Relaxed crystal structures

Co3Ge (Cmcm), relaxed in r2SCAN:
{"group": "Cmcm", "cell": {"a": 6.019, "b": 7.812, "c": 3.842}, "sites": [["Co", "4c", 0, 0.1068, 0.25], ["Co", "8g", 0.2311, 0.3816, 0.25], ["Ge", "4c", 0, 0.6532, 0.25]]}

WCoRu2 (Cmcm), relaxed in r2SCAN:
{"group": "Cmcm", "cell": {"a": 5.365, "b": 9.207, "c": 4.277}, "sites": [["Co", "4c", 0, 0.1654, 0.25], ["Ru", "8g", 0.2557, 0.4159, 0.25], ["W", "4c", 0, 0.6686, 0.25]]}

WReOs2 (Cmcm), relaxed in r2SCAN:
{"group": "Cmcm", "cell": {"a": 5.548, "b": 9.552, "c": 4.42}, "sites": [["Re", "4c", 0, 0.1652, 0.25], ["Os", "8g", 0.2516, 0.4137, 0.25], ["W", "4c", 0, 0.6647, 0.25]]}

Re4Os11Cu (Amm2), no spin, relaxed in r2SCAN:
{"group": "Amm2", "cell": {"a": 8.658, "b": 5.482, "c": 9.47}, "sites": [["Re", "2a", 0, 0, 0], ["Re", "2b", 0.5, 0, 0.0019], ["Re", "4c", 0.2477, 0, 0.3336], ["Os", "2a", 0, 0, 0.4978], ["Os", "4c", 0.2503, 0, 0.8324], ["Os", "4d", 0, 0.2464, 0.2473], ["Os", "4e", 0.5, 0.248, 0.2499], ["Os", "8f", 0.249, 0.2464, 0.5814], ["Cu", "2b", 0.5, 0, 0.4998]]}

ReRuOs2 (Cmcm), relaxed in r2SCAN:
{"group": "Cmcm", "cell": {"a": 5.473, "b": 9.481, "c": 4.322}, "sites": [["Re", "4c", 0, 0.1662, 0.25], ["Os", "8g", 0.2516, 0.417, 0.25], ["Ru", "4c", 0, 0.6673, 0.25]]}

ReOs2Ir (Cmcm), relaxed in r2SCAN:
{"group": "Cmcm", "cell": {"a": 5.497, "b": 9.472, "c": 4.348}, "sites": [["Re", "4c", 0, 0.1647, 0.25], ["Os", "8g", 0.252, 0.4174, 0.25], ["Ir", "4c", 0, 0.6672, 0.25]]}

W3Mo (Cmcm), relaxed in r2SCAN:
{"group": "Cmcm", "cell": {"a": 6.323, "b": 8.954, "c": 4.475}, "sites": [["W", "4c", 0, 0.1246, 0.25], ["W", "8g", 0.2496, 0.375, 0.25], ["Mo", "4c", 0, 0.6254, 0.25]]}

TaW3 (Cmcm), relaxed in r2SCAN:
{"group": "Cmcm", "cell": {"a": 6.389, "b": 9.036, "c": 4.521}, "sites": [["W", "4c", 0, 0.1257, 0.25], ["W", "8g", 0.2527, 0.3749, 0.25], ["Ta", "4c", 0, 0.6243, 0.25]]}

Ta15W48Cu (Im-3m), no spin, relaxed in r2SCAN:
{"group": "Im-3m", "cell": {"a": 12.761}, "sites": [["Cu", "2a", 0, 0, 0], ["Ta", "6b", 0, 0.5, 0.5], ["Ta", "24h", 0, 0.2492, 0.2492], ["W", "12e", 0.248, 0, 0], ["W", "12d", 0.25, 0, 0.5], ["W", "8c", 0.25, 0.25, 0.25], ["W", "16f", 0.1235, 0.1235, 0.1235], ["W", "48k", 0.125, 0.125, 0.3746]]}

TiW3 (Cmcm), relaxed in r2SCAN:
{"group": "Cmcm", "cell": {"a": 6.335, "b": 8.92, "c": 4.473}, "sites": [["W", "4c", 0, 0.1264, 0.25], ["W", "8g", 0.2522, 0.3741, 0.25], ["Ti", "4c", 0, 0.6233, 0.25]]}

NbW3 (Cmcm), relaxed in r2SCAN:
{"group": "Cmcm", "cell": {"a": 6.392, "b": 9.037, "c": 4.523}, "sites": [["W", "4c", 0, 0.1246, 0.25], ["W", "8g", 0.2521, 0.3749, 0.25], ["Nb", "4c", 0, 0.6255, 0.25]]}

TaW3 (Cmcm), relaxed in r2SCAN:
{"group": "Cmcm", "cell": {"a": 9.038, "b": 9.059, "c": 3.192}, "sites": [["Ta", "4c", 0, 0.1278, 0.25], ["W", "8g", 0.2478, 0.3748, 0.25], ["W", "4c", 0, 0.622, 0.25]]}

TaW3 (Pm-3n), relaxed in r2SCAN:
{"group": "Pm-3n", "cell": {"a": 5.11}, "sites": [["Ta", "2a", 0, 0, 0], ["W", "6c", 0.25, 0, 0.5]]}

W (Pm-3n), no spin, relaxed in r2SCAN:
{"group": "Pm-3n", "cell": {"a": 5.054}, "sites": [["W", "2a", 0, 0, 0], ["W", "6c", 0.25, 0, 0.5]]}
